Relaxed structures: P63/mmc Ru(0001) on R-3m Ti5Al2C3(0001)

4 cells of Ru(0001) on 3 of Ti5Al2C3(0001), with [2-1-10] along [10-10]; the film is strained by −1.8% and −1.8% in the plane and +1.0% along its normal. The learned potential PET-MAD placed the film on the substrate, for up to three pairs of terminations. DFT then relaxed up to 6 Å on each side of the interface, with the rest of the substrate held and the rest of the film rigid, and the same atoms of each slab alone.

The interface (Al6C9Ru24Ti15), relaxed in r2SCAN+rVV10:
54
Lattice="0 5.3017 0 -4.5914 -2.6509 0 0 0 40.32" pbc="T T F"
Al -4.586 0.882 6.78
Al -1.525 0.882 6.78
Al -3.055 3.533 6.78
Ti -3.06 0 9.009
Ti -4.59 2.65 9.009
Ti -1.53 2.65 9.009
C -4.59 -0.885 10.17
C -3.06 1.766 10.17
C -1.53 4.417 10.17
Ti -4.591 0.883 11.313
Ti -1.53 0.883 11.313
Ti -3.06 3.534 11.313
Al -3.061 0 13.562
Al 0 0 13.562
Al -1.53 2.651 13.562
Ti -3.061 -1.767 15.846
Ti -1.53 0.884 15.846
Ti 0 3.534 15.846
C -4.59 -0.881 16.924
C -1.536 -0.88 16.924
C -3.064 1.765 16.925
Ti -3.063 0.001 18.21
Ti -0.001 0 18.224
Ti -1.531 2.651 18.228
C -1.518 0.893 19.5
C -3.058 3.519 19.5
C -0.015 3.539 19.499
Ti -4.547 -0.866 20.609
Ti -1.57 -0.855 20.606
Ti -3.068 1.718 20.608
Ru -3.078 0.005 22.899
Ru -0.878 1.321 22.925
Ru -3.093 2.73 22.931
Ru -0.737 3.934 22.929
Ru -3.867 -1.311 25.068
Ru -1.558 0.004 25.068
Ru -3.855 1.34 25.068
Ru -1.565 2.663 25.06
Ru -3.095 0.008 27.179
Ru -0.802 1.33 27.19
Ru -3.096 2.661 27.19
Ru -0.797 3.985 27.194
Ru -3.855 -1.308 29.348
Ru -1.56 0.017 29.348
Ru -3.855 1.342 29.348
Ru -1.56 2.668 29.348
Ru -3.088 0.016 31.513
Ru -0.793 1.341 31.513
Ru -3.088 2.667 31.513
Ru -0.793 3.992 31.513
Ru -3.854 -1.311 33.588
Ru -1.559 0.015 33.588
Ru -3.854 1.34 33.588
Ru -1.559 2.665 33.588

The strained slab of P63/mmc Ru(0001) alone (Ru24), relaxed in r2SCAN+rVV10:
24
Lattice="0 5.3017 0 -4.5914 -2.6509 0 0 0 24" pbc="T T F"
Ru -3.077 -0.007 6.711
Ru -0.781 1.319 6.711
Ru -3.077 2.644 6.711
Ru -0.781 3.969 6.711
Ru -3.841 -1.33 8.772
Ru -1.545 -0.005 8.772
Ru -3.841 1.321 8.772
Ru -1.545 2.646 8.772
Ru -3.078 -0.009 10.916
Ru -0.782 1.317 10.916
Ru -3.078 2.642 10.916
Ru -0.782 3.968 10.916
Ru -3.842 -1.331 13.068
Ru -1.546 -0.006 13.068
Ru -3.842 1.32 13.068
Ru -1.546 2.645 13.068
Ru -3.075 -0.007 15.233
Ru -0.779 1.319 15.233
Ru -3.075 2.644 15.233
Ru -0.779 3.969 15.233
Ru -3.841 -1.334 17.308
Ru -1.545 -0.008 17.308
Ru -3.841 1.317 17.308
Ru -1.545 2.642 17.308

The interface (Al6C9Ru24Ti15), relaxed in r2SCAN+rVV10:
54
Lattice="0 5.3017 0 -4.5914 -2.6509 0 0 0 40.32" pbc="T T F"
Ti -1.532 -0.883 6.91
Ti -3.062 1.768 6.91
Ti -0.001 1.768 6.91
C -3.061 0 7.955
C 0 0 7.955
C -1.531 2.651 7.955
Ti -3.063 -1.766 9.274
Ti -1.532 0.885 9.274
Ti -0.002 3.536 9.274
C -4.59 -0.883 10.553
C -1.53 -0.883 10.553
C -3.06 1.767 10.553
Ti -3.061 0 11.628
Ti 0 0 11.628
Ti -1.53 2.651 11.628
Al -3.061 -1.767 13.912
Al -1.53 0.884 13.912
Al 0 3.534 13.912
Ti -3.059 -0.011 16.175
Ti -1.536 2.649 16.176
Ti -4.584 2.652 16.175
C -4.574 -0.898 17.316
C -3.057 1.779 17.319
C -1.543 4.404 17.317
Ti -4.589 0.878 18.416
Ti -1.528 0.878 18.43
Ti -3.06 3.53 18.546
Al -3.069 0.548 20.737
Al -1.05 2.379 20.736
Al -0.468 5.022 20.738
Ru -0.001 3.538 22.842
Ru -4.577 -1.725 22.884
Ru -2.267 -0.471 22.883
Ru -2.344 2.213 22.877
Ru -3.061 -1.76 24.981
Ru -0.757 -0.422 24.98
Ru -3.054 0.88 24.979
Ru -0.783 2.217 24.976
Ru -2.294 -0.437 27.113
Ru -0.002 0.894 27.114
Ru -2.302 2.21 27.114
Ru -0.001 3.541 27.098
Ru -3.058 -1.753 29.271
Ru -0.763 -0.428 29.271
Ru -3.058 0.897 29.271
Ru -0.763 2.223 29.271
Ru -4.587 -1.754 31.436
Ru -2.292 -0.429 31.436
Ru -4.587 0.897 31.436
Ru -2.292 2.222 31.436
Ru -3.058 -1.756 33.511
Ru -0.762 -0.43 33.511
Ru -3.058 0.895 33.511
Ru -0.762 2.22 33.511

The interface (Al6C9Ru24Ti15), relaxed in r2SCAN+rVV10:
54
Lattice="0 5.3017 0 -4.5914 -2.6509 0 0 0 40.32" pbc="T T F"
Ti -3.063 -0.004 6.874
Ti -1.532 2.647 6.874
Ti -0.002 5.298 6.874
C -3.062 1.765 8.023
C -0.001 1.765 8.023
C -1.532 4.416 8.023
Ti -1.531 0.882 9.168
Ti -3.061 3.533 9.168
Ti -0.001 3.533 9.168
Al -3.061 0 11.426
Al 0 0 11.426
Al -1.53 2.651 11.426
Ti -3.061 -1.767 13.709
Ti -1.53 0.884 13.709
Ti 0 3.534 13.709
C -1.53 -0.884 14.788
C -3.061 1.767 14.788
C 0 1.767 14.788
Ti -4.591 -2.648 16.075
Ti -3.063 -0.001 16.075
Ti -1.528 2.648 16.075
C -3.078 -1.76 17.363
C -4.59 0.863 17.364
C -1.515 0.894 17.365
Ti -1.532 -0.884 18.399
Ti -3.064 1.767 18.412
Ti -0.001 1.767 18.506
Al -2.605 0.248 20.733
Al -1.97 2.92 20.73
Al -0.009 4.79 20.732
Ru -1.523 -0.878 22.842
Ru -3.79 -2.17 22.885
Ru -3.864 0.458 22.886
Ru -1.501 1.728 22.879
Ru -4.582 -0.876 24.985
Ru -2.301 0.448 24.983
Ru -4.576 1.791 24.983
Ru -2.275 3.084 24.979
Ru -3.813 -2.201 27.116
Ru -1.522 -0.877 27.1
Ru -3.821 0.45 27.115
Ru -1.523 1.767 27.116
Ru -4.578 -0.87 29.273
Ru -2.283 0.455 29.273
Ru -4.578 1.78 29.273
Ru -2.283 3.106 29.273
Ru -3.812 -2.197 31.438
Ru -1.516 -0.871 31.438
Ru -3.812 0.454 31.438
Ru -1.516 1.78 31.438
Ru -4.578 -0.873 33.513
Ru -2.282 0.452 33.513
Ru -4.578 1.778 33.513
Ru -2.282 3.103 33.513
